Relaxed structures: Pm-3m NiAl(110) on R3c Ag3AsSe3(11-20)

10 cells of NiAl(110) on 2 of Ag3AsSe3(11-20), with [2-2-1] along [0001]; the film is strained by +3.4% and −4.8% in the plane and +0.2% along its normal. The learned potential PET-MAD placed the film on the substrate, for up to three pairs of terminations. DFT then relaxed up to 6 Å on each side of the interface, with the rest of the substrate held and the rest of the film rigid, and the same atoms of each slab alone.

The interface (48 Ag, 60 Al, 16 As, 60 Ni and 48 Se atoms), relaxed in r2SCAN+rVV10:
232
Lattice="3.4982 7.9337 0 -10.8293 7.9337 0 0 0 48" pbc="T T F"
Se -8.24 8.117 7.213
Se -1.077 8.117 7.213
Se -3.149 4.01 7.786
Se -6.815 11.944 7.786
Ag -3.123 6.663 7.903
Ag -6.788 14.596 7.903
Ag -10.116 9.436 8.217
Ag -2.953 9.436 8.217
Se -5.555 6.748 9.142
Se 1.609 6.748 9.142
As -7.022 8.708 9.212
As 0.142 8.708 9.212
Ag -8.936 11.754 9.279
Ag -1.773 11.754 9.279
As -1.695 4.712 9.532
As -5.361 12.645 9.532
Se -0.319 2.76 10.106
Se -3.985 10.694 10.106
Ag -3.623 7.654 10.647
Ag -7.289 15.587 10.647
Se -8.272 8.004 11.229
Se -1.108 8.004 11.229
Se -3.234 4.34 11.377
Se -6.899 12.274 11.377
Ag -5.907 5.85 11.568
Ag 1.257 5.85 11.568
Ag -8.966 10.304 12.174
Ag -1.802 10.304 12.174
Ag -2.026 2.389 12.69
Ag -5.691 10.323 12.69
Ag -1.976 5.526 13.21
Ag -5.642 13.46 13.21
Se -4.56 8.11 13.28
Se 2.604 8.11 13.28
Se 0.558 4.274 13.467
Se -3.107 12.207 13.467
Ag -7.003 7.743 14.007
Ag 0.161 7.743 14.007
Se -3.571 2.936 15.007
Se -7.237 10.869 15.007
As 0.408 0.925 15.194
As -5.007 4.891 15.194
As 2.157 4.891 15.194
As -3.258 8.858 15.194
Se -8.986 6.902 15.381
Se -1.822 6.902 15.381
Ag -1.588 3.776 16.382
Ag -5.254 11.71 16.382
Se -4.856 8.24 16.922
Se 2.307 8.24 16.922
Se 0.855 4.143 17.109
Se -2.811 12.076 17.109
Ag -7.391 9.493 17.179
Ag -0.227 9.493 17.179
Ag -7.44 6.356 17.7
Ag -0.277 6.356 17.7
Ag -3.859 6.356 18.366
Ag -7.524 14.29 18.366
Ag -0.144 1.56 18.887
Ag -3.809 9.493 18.887
Se -2.727 4.143 18.956
Se -6.393 12.076 18.956
Se -8.438 8.24 19.144
Se -1.275 8.24 19.144
Ag -8.836 11.71 19.684
Ag -1.672 11.71 19.684
Se -5.404 6.902 20.684
Se 1.76 6.902 20.684
As -1.425 4.891 20.871
As -6.84 8.858 20.871
As 0.324 8.858 20.871
As -5.091 12.825 20.871
Se 0.011 2.936 21.058
Se -3.655 10.869 21.058
Ag -3.421 7.743 22.059
Ag -7.087 15.677 22.059
Se -3.024 4.274 22.599
Se -6.689 12.207 22.599
Se -8.142 8.11 22.786
Se -0.978 8.11 22.786
Ag -5.558 5.526 22.855
Ag 1.605 5.526 22.855
Ag -9.273 10.323 23.376
Ag -2.109 10.323 23.376
Ag -1.399 2.472 23.741
Ag -5.539 10.57 24.19
Ag -5.411 13.59 24.386
Ag -2.661 5.734 24.615
Se 0.362 4.418 24.721
Se 2.673 8.063 24.78
Se -4.736 8.239 24.814
Se -2.975 12.213 24.912
Ag 0.153 8.901 25.039
Ag -7.128 7.731 25.645
Se -1.607 7.395 26.228
Se -7.449 10.771 26.203
As 2.141 4.919 26.251
Se -3.163 3.14 26.437
As -4.668 5.057 26.385
As -3.313 9.001 26.605
Se -5.615 14.49 26.845
As -10.574 8.505 26.918
Se 0.697 4.443 28.253
Se 1.91 7.835 28.541
Ag -8.813 9.841 28.456
Ag -6.645 11.548 28.549
Ag -4.646 3.503 28.615
Ag -1.764 3.54 28.603
Ag -7.263 7.403 28.552
Ag -1.029 7.009 28.657
Se -4.329 7.643 28.685
Se -3.953 11.67 28.772
Al -1.917 1.477 30.537
Al 1.224 5.41 30.522
Al -4.177 9.362 30.542
Al -4.476 5.387 30.61
Al -7.347 5.45 30.579
Al -7.088 9.376 30.593
Al -1.234 9.375 30.566
Al -6.692 13.358 30.623
Al -1.608 5.392 30.669
Ni -5.826 7.367 30.743
Ni -2.836 7.404 30.653
Ni 2.8 7.357 30.689
Al -9.916 9.36 30.719
Ni -3.177 3.43 30.826
Ni -8.651 7.395 30.793
Ni -5.41 11.335 30.778
Ni -2.636 11.288 30.758
Ni -8.275 11.392 30.752
Ni -0.383 3.389 30.861
Ni 0.029 7.408 30.905
Ni -5.924 5.396 32.642
Ni -5.607 9.36 32.599
Ni -2.739 9.359 32.595
Ni -8.163 13.333 32.611
Ni -0.521 1.435 32.682
Al 1.113 3.418 32.702
Ni -3.053 5.41 32.657
Ni -0.162 5.403 32.689
Al -7.194 7.383 32.711
Al -4.319 7.386 32.657
Al -1.477 7.381 32.712
Al 1.447 7.396 32.746
Ni -8.449 9.361 32.713
Ni 0.159 9.376 32.673
Al -4.008 11.348 32.735
Al -1.16 11.338 32.701
Al -6.87 11.355 32.707
Ni -5.266 13.334 32.661
Al -6.577 15.31 32.696
Al -1.782 3.425 32.767
Al -1.929 1.43 34.73
Ni -3.236 3.386 34.746
Ni -0.32 3.434 34.735
Al -7.339 5.39 34.711
Al -4.485 5.391 34.697
Al -1.622 5.398 34.721
Al 1.269 5.397 34.712
Ni -8.629 7.357 34.729
Ni -5.748 7.378 34.715
Ni -2.91 7.367 34.71
Ni -0.026 7.374 34.73
Ni 2.857 7.385 34.747
Al -1.312 9.347 34.697
Al -9.897 9.36 34.716
Al -7.016 9.36 34.715
Al -4.166 9.355 34.688
Ni -8.306 11.327 34.732
Ni -5.437 11.34 34.741
Ni -2.574 11.331 34.742
Al -6.72 13.32 34.694
Al -4.64 3.413 36.748
Al -1.774 3.413 36.748
Al 1.091 3.413 36.748
Al -10.054 7.38 36.748
Al -7.189 7.38 36.748
Al -4.323 7.38 36.748
Al -1.458 7.38 36.748
Al 1.408 7.38 36.748
Al -6.873 11.347 36.748
Al -4.007 11.347 36.748
Ni -0.499 1.43 36.756
Ni -5.914 5.396 36.756
Ni -3.048 5.396 36.756
Ni -0.183 5.396 36.756
Ni -8.463 9.363 36.756
Ni -5.597 9.363 36.756
Ni -2.732 9.363 36.756
Ni 0.134 9.363 36.756
Ni -8.147 13.33 36.756
Ni -5.281 13.33 36.756
Ni -3.208 3.413 38.729
Ni -0.342 3.413 38.729
Ni -8.622 7.38 38.729
Ni -5.757 7.38 38.729
Ni -2.891 7.38 38.729
Ni -0.026 7.38 38.729
Ni 2.84 7.38 38.729
Ni -8.306 11.347 38.729
Ni -5.44 11.347 38.729
Ni -2.575 11.347 38.729
Al -1.933 1.43 38.777
Al -7.348 5.397 38.777
Al -4.482 5.397 38.777
Al -1.617 5.397 38.777
Al 1.249 5.397 38.777
Al -9.897 9.364 38.777
Al -7.032 9.364 38.777
Al -4.166 9.364 38.777
Al -1.301 9.364 38.777
Al -6.715 13.331 38.777
Ni -0.5 1.433 40.697
Ni -5.915 5.4 40.697
Ni -3.049 5.4 40.697
Ni -0.184 5.4 40.697
Ni -8.464 9.366 40.697
Ni -5.598 9.366 40.697
Ni -2.733 9.366 40.697
Ni 0.133 9.366 40.697
Ni -8.147 13.333 40.697
Ni -5.282 13.333 40.697
Al -4.641 3.417 40.859
Al -1.776 3.417 40.859
Al 1.09 3.417 40.859
Al -10.056 7.383 40.859
Al -7.19 7.383 40.859
Al -4.325 7.383 40.859
Al -1.459 7.383 40.859
Al 1.406 7.383 40.859
Al -6.874 11.35 40.859
Al -4.008 11.35 40.859

The strained slab of Pm-3m NiAl(110) alone (60 Al and 60 Ni atoms), relaxed in r2SCAN+rVV10:
120
Lattice="3.4982 7.9337 0 -10.8293 7.9337 0 0 0 24" pbc="T T F"
Al -1.929 1.427 6.809
Al -7.344 5.394 6.809
Al -4.478 5.394 6.809
Al -1.613 5.394 6.809
Al 1.253 5.394 6.809
Al -9.893 9.361 6.809
Al -7.028 9.361 6.809
Al -4.162 9.361 6.809
Al -1.297 9.361 6.809
Al -6.711 13.328 6.809
Ni -3.204 3.411 7.039
Ni -0.338 3.411 7.039
Ni -8.618 7.378 7.039
Ni -5.753 7.378 7.039
Ni -2.887 7.378 7.039
Ni -0.022 7.378 7.039
Ni 2.844 7.378 7.039
Ni -8.302 11.345 7.039
Ni -5.437 11.345 7.039
Ni -2.571 11.344 7.039
Al -4.636 3.411 8.944
Al -1.771 3.41 8.944
Al 1.095 3.41 8.944
Al -10.051 7.377 8.944
Al -7.186 7.377 8.944
Al -4.32 7.377 8.944
Al -1.455 7.377 8.944
Al 1.411 7.377 8.944
Al -6.869 11.344 8.944
Al -4.004 11.344 8.944
Ni -0.496 1.427 8.953
Ni -5.911 5.394 8.953
Ni -3.046 5.394 8.953
Ni -0.18 5.394 8.953
Ni -8.46 9.361 8.953
Ni -5.595 9.361 8.953
Ni -2.729 9.361 8.953
Ni 0.136 9.361 8.953
Ni -8.144 13.328 8.953
Ni -5.278 13.328 8.953
Al -1.929 1.427 10.976
Ni -3.204 3.41 10.969
Ni -0.338 3.41 10.969
Al -7.344 5.394 10.976
Al -4.478 5.394 10.976
Al -1.613 5.394 10.976
Al 1.253 5.394 10.976
Ni -8.618 7.377 10.969
Ni -5.753 7.377 10.969
Ni -2.887 7.377 10.969
Ni -0.022 7.377 10.969
Ni 2.844 7.377 10.969
Al -9.893 9.361 10.976
Al -7.027 9.361 10.976
Al -4.162 9.361 10.976
Al -1.296 9.361 10.976
Ni -8.302 11.344 10.969
Ni -5.437 11.344 10.969
Ni -2.571 11.344 10.969
Al -6.711 13.328 10.976
Ni -0.496 1.427 13.011
Al -4.637 3.411 13.003
Al -1.771 3.411 13.003
Al 1.094 3.411 13.003
Ni -5.911 5.394 13.011
Ni -3.045 5.394 13.011
Ni -0.18 5.394 13.011
Al -10.051 7.378 13.003
Al -7.186 7.378 13.003
Al -4.32 7.378 13.003
Al -1.455 7.377 13.003
Al 1.411 7.377 13.003
Ni -8.46 9.361 13.011
Ni -5.594 9.361 13.011
Ni -2.729 9.361 13.011
Ni 0.137 9.361 13.011
Al -6.87 11.344 13.003
Al -4.004 11.344 13.003
Ni -8.143 13.328 13.011
Ni -5.278 13.328 13.011
Al -1.93 1.428 15.032
Ni -3.204 3.411 14.984
Ni -0.339 3.411 14.984
Al -7.345 5.394 15.032
Al -4.479 5.394 15.032
Al -1.614 5.394 15.032
Al 1.252 5.394 15.032
Ni -8.619 7.378 14.984
Ni -5.754 7.378 14.984
Ni -2.888 7.378 14.984
Ni -0.023 7.378 14.984
Ni 2.843 7.378 14.984
Al -9.894 9.361 15.032
Al -7.028 9.361 15.032
Al -4.163 9.361 15.032
Al -1.297 9.361 15.032
Ni -8.303 11.344 14.984
Ni -5.437 11.344 14.984
Ni -2.572 11.344 14.984
Al -6.712 13.328 15.032
Ni -0.497 1.43 16.953
Ni -5.912 5.397 16.953
Ni -3.046 5.397 16.953
Ni -0.181 5.397 16.953
Ni -8.461 9.364 16.953
Ni -5.595 9.364 16.953
Ni -2.73 9.364 16.953
Ni 0.136 9.364 16.953
Ni -8.144 13.331 16.953
Ni -5.279 13.331 16.953
Al -4.638 3.414 17.115
Al -1.773 3.414 17.115
Al 1.093 3.414 17.115
Al -10.053 7.381 17.115
Al -7.187 7.381 17.115
Al -4.322 7.381 17.115
Al -1.456 7.381 17.115
Al 1.409 7.381 17.115
Al -6.871 11.348 17.115
Al -4.005 11.348 17.115
